Relaxed structures: Cs3TeO4F

In Cs3TeO4F, a fraction x of the Te atoms was replaced by S. Every composition used one cell of 18 atoms with 2 of these sites, and the atoms and the lattice relaxed.

Cs3TeO4F (P-43m), relaxed in HSE06 (VASP):
{"group": "P-43m", "cell": {"a": 6.219}, "sites": [["Cs", "3c", 0, 0.5, 0.5], ["F", "1b", 0.5, 0.5, 0.5], ["O", "4e", 0.1684, 0.1684, 0.1684], ["Te", "1a", 0, 0, 0]]}

Cs3TeO4F (P-43m), relaxed in PBEsol (Quantum ESPRESSO):
{"group": "P-43m", "cell": {"a": 6.132}, "sites": [["Cs", "3c", 0, 0.5, 0.5], ["F", "1b", 0.5, 0.5, 0.5], ["O", "4e", 0.1735, 0.1735, 0.1735], ["Te", "1a", 0, 0, 0]]}

Cs6TeSO8F2 (F-43m), unstable to distortion according to a learned potential, relaxed in PBEsol (Quantum ESPRESSO):
{"group": "F-43m", "cell": {"a": 12.037}, "sites": [["Cs", "24g", 0.0006, 0.25, 0.25], ["F", "4c", 0.25, 0.25, 0.25], ["F", "4d", 0.25, 0.25, 0.75], ["O", "16e", 0.0717, 0.0717, 0.0717], ["O", "16e", 0.0881, 0.0881, 0.5881], ["S", "4a", 0, 0, 0], ["Te", "4b", 0, 0, 0.5]]}

Cs6TeSO8F2 (F-43m), unstable to distortion according to a learned potential, relaxed in r2SCAN (VASP):
{"group": "F-43m", "cell": {"a": 12.137}, "sites": [["Cs", "24g", 0.0005, 0.25, 0.25], ["F", "4c", 0.25, 0.25, 0.25], ["F", "4d", 0.25, 0.25, 0.75], ["O", "16e", 0.0708, 0.0708, 0.0708], ["O", "16e", 0.0866, 0.0866, 0.5866], ["S", "4a", 0, 0, 0], ["Te", "4b", 0, 0, 0.5]]}

Cs3SO4F (P-43m), relaxed in PBEsol (Quantum ESPRESSO):
{"group": "P-43m", "cell": {"a": 5.88}, "sites": [["Cs", "3c", 0, 0.5, 0.5], ["F", "1b", 0.5, 0.5, 0.5], ["O", "4e", 0.1465, 0.1465, 0.1465], ["S", "1a", 0, 0, 0]]}
